Relaxed surfaces of Fe3Mn2F13 (Cmmm)

Miller indices refer to the conventional cell with roughly a = 7.5 Å, b = 33.1 Å, c = 3.9 Å. A slab's termination, or an adsorbate's site, needn't be the most stable one. Unless it was free, the lattice is the bulk crystal's, which may come from another functional.

A (010) slab (52 F, 12 Fe and 8 Mn atoms), relaxed in r2SCAN+U with the first 32 atoms held:
72
Lattice="7.5402 0 0 0 7.7593 0 0 0 31.7741" pbc="T T F"
F 2.156 0 12.713
F 5.231 0 12.712
F 2.156 3.88 12.713
F 5.231 3.88 12.712
F 7.512 1.94 13.529
F 7.512 5.82 13.529
Mn 0.019 0 13.817
Mn 0.019 3.88 13.817
Mn 3.733 0 14.227
Mn 3.733 3.88 14.227
F 3.776 1.94 14.519
F 3.776 5.82 14.519
F 1.614 0 15.313
F 6.038 0 15.319
F 1.614 3.88 15.313
F 6.038 3.88 15.319
F 3.802 0 16.711
F 3.802 3.88 16.711
Fe 1.912 0 17.208
Fe 5.698 0 17.198
F 1.918 1.94 17.242
F 5.688 1.94 17.237
Fe 1.912 3.88 17.208
Fe 5.698 3.88 17.198
F 1.918 5.82 17.242
F 5.688 5.82 17.237
F 0.037 0 17.601
F 0.037 3.88 17.601
F 2.362 0 19.082
F 5.252 0 19.082
F 2.362 3.88 19.082
F 5.252 3.88 19.082
F 7.49 1.94 7.005
F 7.49 5.82 7.005
Mn 7.481 0 7.629
Mn 7.481 3.88 7.629
F 1.433 0 8.942
F 5.985 0 8.947
F 1.433 3.88 8.942
F 5.985 3.88 8.947
F 3.712 0 10.417
F 3.712 3.88 10.417
Fe 1.846 0 10.817
Fe 5.58 0 10.839
F 1.813 1.94 10.789
F 5.616 1.94 10.804
Fe 1.846 3.88 10.817
Fe 5.58 3.88 10.839
F 1.813 5.82 10.789
F 5.616 5.82 10.804
F 7.486 0 11.312
F 7.486 3.88 11.312
F 0.042 0 20.592
F 0.042 3.88 20.592
Fe 1.938 0 20.967
Fe 5.681 0 20.964
F 1.913 1.94 20.955
F 5.708 1.94 20.956
Fe 1.938 3.88 20.967
Fe 5.681 3.88 20.964
F 1.913 5.82 20.955
F 5.708 5.82 20.956
F 3.809 0 21.381
F 3.809 3.88 21.381
F 1.576 0 22.862
F 6.054 0 22.85
F 1.576 3.88 22.862
F 6.054 3.88 22.85
Mn 0.032 0 24.133
Mn 0.032 3.88 24.133
F 0.026 1.94 24.753
F 0.026 5.82 24.753

A (010) slab (52 F, 12 Fe and 8 Mn atoms), relaxed in r2SCAN+U:
72
Lattice="7.5402 0 0 0 7.7593 0 0 0 30.784" pbc="T T F"
F 6.324 0 7.163
F 1.239 3.88 7.187
F 3.803 0 8.57
F 3.787 3.88 8.562
Fe 5.748 0 8.837
F 1.906 1.866 8.889
F 5.682 2.014 8.874
Fe 1.838 3.88 8.856
F 5.682 5.745 8.874
F 1.906 5.893 8.889
Fe 2.01 0 9.196
Fe 5.576 3.88 9.182
F 0.108 0 9.527
F 7.47 3.88 9.541
F 5.434 0 10.807
F 2.184 3.88 10.801
F 2.363 0 11.016
F 5.287 3.88 11.018
F 0.019 1.942 11.691
F 0.019 5.817 11.691
Mn 7.494 0 11.965
Mn 7.525 3.88 11.971
Mn 3.977 0 12.395
Mn 3.572 3.88 12.407
F 3.77 1.935 12.667
F 3.77 5.824 12.667
F 1.383 0 13.546
F 5.936 0 13.496
F 1.513 3.88 13.48
F 6.049 3.88 13.556
F 3.739 0 14.867
F 3.727 3.88 14.862
Fe 1.844 0 15.378
Fe 5.614 0 15.407
F 5.617 1.928 15.406
F 1.847 1.952 15.378
Fe 1.844 3.88 15.377
Fe 5.614 3.88 15.406
F 1.847 5.808 15.378
F 5.617 5.831 15.406
F 7.497 0 15.922
F 7.509 3.88 15.917
F 2.279 0 17.228
F 5.153 3.88 17.238
F 5.283 0 17.304
F 2.166 3.88 17.288
F 0 1.945 18.117
F 0 5.815 18.117
Mn 7.342 0 18.377
Mn 0.207 3.88 18.389
Mn 3.755 0 18.813
Mn 3.724 3.88 18.819
F 3.789 1.938 19.093
F 3.789 5.822 19.093
F 1.517 0 19.766
F 6.133 3.88 19.768
F 5.954 0 19.983
F 1.664 3.88 19.977
F 3.7 0 21.243
F 3.879 3.88 21.257
Fe 1.806 0 21.602
Fe 5.78 3.88 21.588
Fe 5.609 0 21.928
F 1.912 1.866 21.91
F 5.676 2.014 21.895
Fe 1.978 3.88 21.947
F 5.676 5.746 21.895
F 1.912 5.894 21.91
F 0.017 0 22.222
F 0.033 3.88 22.214
F 5.009 0 23.597
F 2.554 3.88 23.621

A (110) slab (104 F, 24 Fe and 16 Mn atoms), relaxed in r2SCAN+U with the first 58 atoms held:
144
Lattice="7.7593 0 0 0 16.9291 0 0 0 28.6536" pbc="T T F"
F 1.94 0.527 11.721
F 5.82 0.527 11.721
Fe 0 0.562 11.723
Fe 3.88 0.562 11.723
F 0 15.564 11.745
F 3.88 15.564 11.745
F 0 2.475 11.855
F 3.88 2.475 11.855
Mn 0 10.525 12
Mn 3.88 10.525 12
F 1.94 10.801 12.107
F 5.82 10.801 12.107
F 0 12.931 12.62
F 3.88 12.931 12.62
F 0 4.889 12.963
F 3.88 4.889 12.963
Fe 0 6.811 13.066
F 1.94 6.801 13.07
Fe 3.88 6.811 13.066
F 5.82 6.801 13.07
F 0 8.715 13.123
F 3.88 8.715 13.123
F 0 0.625 13.676
F 3.88 0.625 13.676
F 1.94 2.767 14.14
F 5.82 2.767 14.14
Mn 0 3.062 14.163
Mn 3.88 3.062 14.163
F 0 11.077 14.491
F 3.88 11.077 14.491
Fe 0 12.984 14.578
F 1.94 13.025 14.576
Fe 3.88 12.984 14.578
F 5.82 13.025 14.576
F 0 14.92 14.562
F 3.88 14.92 14.562
F 0 6.858 15.013
F 3.88 6.858 15.013
F 1.94 16.621 15.398
F 5.82 16.621 15.398
Fe 0 16.657 15.417
Fe 3.88 16.657 15.417
F 1.94 9.004 15.529
F 5.82 9.004 15.529
Mn 0 9.273 15.639
Mn 3.88 9.273 15.639
F 0 4.205 15.96
F 3.88 4.205 15.96
F 0 1.484 16.167
F 3.88 1.484 16.167
F 0 12.958 16.5
F 3.88 12.958 16.5
Fe 0 5.945 16.736
Fe 3.88 5.945 16.736
F 1.94 5.952 16.743
F 5.82 5.952 16.743
F 0 15.846 17.159
F 3.88 15.846 17.159
F 1.861 14.447 6.835
F 5.898 14.447 6.835
F 3.88 16.484 7.009
F 0 16.395 7.089
Fe 3.88 14.378 7.207
F 3.88 12.348 7.308
F 0 12.55 7.313
Fe 0 14.418 7.298
F 1.918 1.218 7.731
F 5.841 1.218 7.731
F 0 8.767 7.766
F 3.88 8.889 7.782
Fe 3.88 1.12 8.047
Fe 0 1.152 8.084
F 2.07 10.803 8.414
Mn 3.88 10.777 8.44
F 5.689 10.803 8.414
Mn 0 10.731 8.471
F 3.88 2.879 8.59
F 0 2.883 8.683
F 3.88 5.846 8.738
F 0 5.812 8.753
F 0 14.632 9.144
F 3.88 14.641 9.168
Fe 0 7.601 9.284
Fe 3.88 7.627 9.294
F 1.948 7.683 9.344
F 5.811 7.683 9.344
F 0 0.395 9.778
F 3.88 0.438 9.774
F 3.88 9.474 10.137
F 0 9.391 10.2
F 3.88 12.047 10.159
F 0 12.052 10.186
Mn 3.88 4.297 10.299
Mn 0 4.346 10.387
F 1.946 4.313 10.547
F 5.813 4.313 10.547
Fe 0 13.822 10.931
Fe 3.88 13.839 10.885
F 1.93 13.869 10.884
F 5.829 13.869 10.884
F 0 6.772 11.112
F 3.88 6.845 11.111
F 0 7.749 17.43
F 0 10.405 17.426
F 3.88 7.768 17.479
F 3.88 10.374 17.451
Mn 0 2.697 17.869
Mn 3.88 2.767 17.86
F 1.93 3.008 18.061
F 5.83 3.008 18.061
Fe 0 12.174 18.303
F 1.952 12.201 18.27
Fe 3.88 12.178 18.293
F 5.807 12.201 18.27
F 3.88 5.082 18.441
F 0 5.098 18.484
F 3.88 0.952 19.042
F 1.941 15.84 19.034
F 5.818 15.84 19.034
F 0 0.923 19.057
Fe 0 15.836 19.109
Fe 3.88 15.857 19.108
Mn 0 9.023 19.17
F 2.08 9.021 19.194
Mn 3.88 9.01 19.175
F 5.679 9.021 19.194
F 0 13.897 19.162
F 3.88 13.89 19.169
F 3.88 10.893 19.798
F 0 11.025 19.818
F 0 7.244 20.225
F 3.88 7.375 20.249
Fe 0 5.345 20.386
F 0 3.42 20.453
Fe 3.88 5.394 20.488
F 3.88 3.456 20.6
F 1.795 5.413 20.928
F 5.964 5.413 20.928
F 0 16.211 20.947
F 3.88 16.25 20.939
Mn 0 1.387 21.183
Mn 3.88 1.439 21.166
F 1.932 1.495 21.709
F 5.827 1.495 21.709

A (130) slab (104 F, 24 Fe and 16 Mn atoms, net moment 1.1 μB), relaxed in r2SCAN+U with the first 62 atoms held:
144
Lattice="7.7593 0 0 0 20.0076 0 0 0 28.2642" pbc="T T F"
F 0 1.822 11.394
F 3.88 1.822 11.394
F 0 19.077 11.374
F 3.88 19.077 11.374
F 0 4.429 12.202
F 3.88 4.429 12.202
F 0 7.244 12.295
F 3.88 7.244 12.295
F 0 13.772 12.302
F 3.88 13.772 12.302
F 0 16.541 12.454
F 3.88 16.541 12.454
Fe 0 18.341 13.142
F 1.94 18.31 13.128
Fe 3.88 18.341 13.142
F 5.82 18.31 13.128
F 0 11.359 13.36
F 3.88 11.359 13.36
Mn 0 2.201 13.498
Mn 3.88 2.201 13.498
F 1.94 2.465 13.621
F 5.82 2.465 13.621
Fe 0 5.762 13.562
F 1.94 5.765 13.572
Fe 3.88 5.762 13.562
F 5.82 5.765 13.572
F 1.94 9.05 13.564
F 5.82 9.05 13.564
Mn 0 9.26 13.765
Mn 3.88 9.26 13.765
F 0 0.065 13.968
F 3.88 0.065 13.968
Fe 0 13.101 14.142
Fe 3.88 13.101 14.142
F 1.94 13.139 14.155
F 5.82 13.139 14.155
F 0 4.299 14.848
F 3.88 4.299 14.848
F 0 14.907 14.838
F 3.88 14.907 14.838
F 0 7.142 14.904
F 3.88 7.142 14.904
F 0 17.683 14.982
F 3.88 17.683 14.982
F 0 1.903 15.885
F 3.88 1.903 15.885
F 0 9.593 15.927
F 3.88 9.593 15.927
F 0 12.371 15.919
F 3.88 12.371 15.919
F 1.94 16.183 16.241
F 5.82 16.183 16.241
F 1.94 19.505 16.2
F 5.82 19.505 16.2
Fe 0 16.209 16.271
Fe 3.88 16.209 16.271
Mn 0 19.771 16.33
Mn 3.88 19.771 16.33
F 1.94 3.642 16.688
F 5.82 3.642 16.688
Fe 0 3.653 16.687
Fe 3.88 3.653 16.687
F 3.88 15.883 6.667
F 0 15.8 6.965
F 1.804 17.669 7.43
F 5.955 17.669 7.43
F 1.962 13.587 7.464
F 5.797 13.587 7.464
Mn 0 13.933 7.692
Fe 3.88 17.532 7.667
Mn 3.88 14.234 7.806
Fe 0 17.479 7.887
F 3.88 19.239 8.529
F 0 19.278 8.518
F 3.88 2.073 8.899
F 0 2.167 8.96
F 3.88 16.175 9.314
F 0 16.578 9.541
F 0 5.908 9.747
F 0 13.695 9.724
F 3.88 5.974 9.825
F 3.88 13.628 9.803
F 1.932 0.409 10.01
F 5.827 0.409 10.01
Fe 0 0.542 9.991
Fe 3.88 0.517 9.969
F 2.077 7.97 9.95
F 5.682 7.97 9.95
F 1.87 3.861 10.074
F 5.889 3.861 10.074
Mn 3.88 3.799 10.194
Mn 0 3.871 10.169
Fe 0 7.74 10.338
Fe 3.88 7.734 10.452
F 0 9.623 10.891
F 1.941 11.843 10.857
F 5.819 11.843 10.857
Fe 0 15.258 11.011
F 1.96 15.262 10.973
Fe 3.88 15.254 11
F 5.799 15.262 10.973
F 3.88 9.588 11.114
Mn 0 11.693 11.098
Mn 3.88 11.695 11.109
Mn 0 7.562 17.045
Mn 3.88 7.542 17.062
F 1.859 7.642 17.099
F 5.9 7.642 17.099
F 0 5.559 17.223
F 3.88 5.486 17.261
Fe 0 10.91 17.349
F 1.933 11.076 17.332
F 5.827 11.076 17.332
Fe 3.88 10.912 17.352
F 0 14.714 17.507
F 3.88 14.715 17.511
F 3.88 17.49 17.628
F 0 17.443 17.719
F 0 9.276 18.316
F 3.88 20.005 18.344
F 0 2.846 18.431
F 3.88 2.8 18.397
F 3.88 9.354 18.371
F 0 19.966 18.371
F 0 12.281 18.805
F 3.88 12.301 18.798
Fe 0 14.135 19.282
Fe 3.88 14.15 19.286
Mn 0 18.184 19.546
F 1.937 13.96 19.584
F 5.822 13.96 19.584
F 1.809 17.942 19.619
F 5.951 17.942 19.619
Mn 3.88 18.258 19.597
F 1.92 1.287 19.653
F 5.84 1.287 19.653
Fe 0 1.457 19.84
Fe 3.88 1.475 19.889
F 0 15.794 20.04
F 3.88 15.807 20.043
F 0 19.471 20.819
F 3.88 19.785 20.876
F 3.88 2.65 21.207
F 0 2.351 21.356

A (001) slab (104 F, 24 Fe and 16 Mn atoms, net moment 1.9 μB), relaxed in r2SCAN+U with the first 62 atoms held:
144
Lattice="7.5402 0 0 3.7701 16.504 0 0 0 29.7987" pbc="T T F"
F 1.482 0 12.96
F 6.132 0 12.96
F 3.808 1.481 12.96
Fe 1.928 1.884 12.96
Fe 5.682 1.874 12.96
F 7.572 2.371 12.96
F 2.268 3.763 12.96
F 5.384 3.769 12.96
Mn 7.503 4.855 12.96
Mn 3.789 5.265 12.96
F 1.461 6.37 12.96
F 5.926 6.368 12.96
F 3.716 7.759 12.96
Fe 9.369 8.238 12.96
Fe 5.599 8.266 12.96
F 7.487 8.745 12.96
F 5.231 10.134 12.96
F 9.696 10.136 12.96
Mn 7.559 11.239 12.96
Mn 3.733 11.649 12.96
F 6.038 12.741 12.96
F 9.154 12.735 12.96
F 3.802 14.133 12.96
Fe 5.698 14.62 12.96
Fe 9.452 14.63 12.96
F 7.578 15.023 12.96
F 1.918 1.845 14.899
F 5.688 1.84 14.899
F 7.546 4.562 14.899
F 3.742 5.552 14.899
F 9.376 8.247 14.899
F 5.605 8.257 14.899
F 7.512 10.952 14.899
F 3.776 11.942 14.899
F 5.688 14.659 14.899
F 9.458 14.664 14.899
F 1.482 0 16.839
F 6.132 0 16.839
F 3.808 1.481 16.839
Fe 1.928 1.884 16.839
Fe 5.682 1.874 16.839
F 7.572 2.371 16.839
F 2.268 3.763 16.839
F 5.384 3.769 16.839
Mn 7.503 4.855 16.839
Mn 3.789 5.265 16.839
F 1.461 6.37 16.839
F 5.926 6.368 16.839
F 3.716 7.759 16.839
Fe 9.369 8.238 16.839
Fe 5.599 8.266 16.839
F 7.487 8.745 16.839
F 5.231 10.134 16.839
F 9.696 10.136 16.839
Mn 7.559 11.239 16.839
Mn 3.733 11.649 16.839
F 6.038 12.741 16.839
F 9.154 12.735 16.839
F 3.802 14.133 16.839
Fe 5.698 14.62 16.839
Fe 9.452 14.63 16.839
F 7.578 15.023 16.839
F 5.851 1.837 7.195
F 5.362 8.336 7.229
F 7.671 11.141 7.326
F 3.652 11.632 7.352
F 8.697 6.311 8.539
F 7.94 14.882 8.544
F 1.773 0.009 8.726
F 2.531 3.755 8.7
F 3.969 13.901 8.947
Fe 5.841 1.832 8.987
F 7.738 2.61 8.966
F 5.49 3.838 8.989
F 5.86 6.34 9.021
F 3.564 7.42 9.016
Fe 5.383 8.295 9.009
F 3.976 1.453 9.14
Fe 2.084 1.879 9.133
Mn 7.409 4.819 9.069
Mn 3.908 5.268 9.082
Fe 9.134 8.126 9.124
F 7.227 9.003 9.104
F 9.458 10.142 9.062
Mn 7.7 11.177 9.056
Mn 3.572 11.648 9.079
F 6.383 12.59 9.089
F 9.366 12.63 9.091
Fe 6.006 14.598 9.08
F 10.227 16.5 9.118
Fe 9.706 14.641 9.157
F 4.767 10.167 9.264
F 7.637 11.099 10.918
F 3.64 11.863 10.924
F 1.897 1.855 11.048
F 5.814 1.901 11.01
F 7.673 4.707 11.001
F 3.648 5.389 11.01
F 5.507 8.222 11.012
F 9.349 8.228 11.071
F 9.439 14.635 11.051
F 5.683 14.677 11.058
F 5.71 1.873 18.748
F 5.572 8.236 18.732
F 1.984 1.93 18.777
F 9.273 8.266 18.78
F 7.474 10.953 18.758
F 3.806 11.691 18.794
F 5.663 14.577 18.761
F 9.567 14.669 18.773
F 7.266 4.648 18.865
F 3.874 5.393 18.861
F 8.482 6.332 20.486
F 7.652 14.931 20.526
F 1.636 0.031 20.598
Fe 5.84 1.854 20.595
F 2.504 3.909 20.56
F 7.642 2.541 20.676
Mn 7.258 4.895 20.71
Mn 3.792 5.331 20.722
F 3.418 7.445 20.66
Fe 5.327 8.333 20.675
Mn 7.652 11.217 20.682
Mn 3.71 11.704 20.745
F 3.855 13.925 20.668
F 6.288 0.065 20.774
Fe 2.063 1.902 20.789
F 5.535 3.784 20.799
F 5.621 6.296 20.763
Fe 9.121 8.223 20.785
F 7.289 9.044 20.799
F 9.601 10.143 20.8
F 6.079 12.553 20.771
F 9.227 12.628 20.778
Fe 5.769 14.587 20.764
Fe 9.517 14.616 20.79
F 4.015 1.581 20.865
F 4.835 10.091 21.305
F 7.407 4.863 22.422
F 3.716 5.327 22.441
F 1.918 2.017 22.542
F 5.73 14.594 22.536
F 9.119 8.079 22.554
F 9.524 14.644 22.563
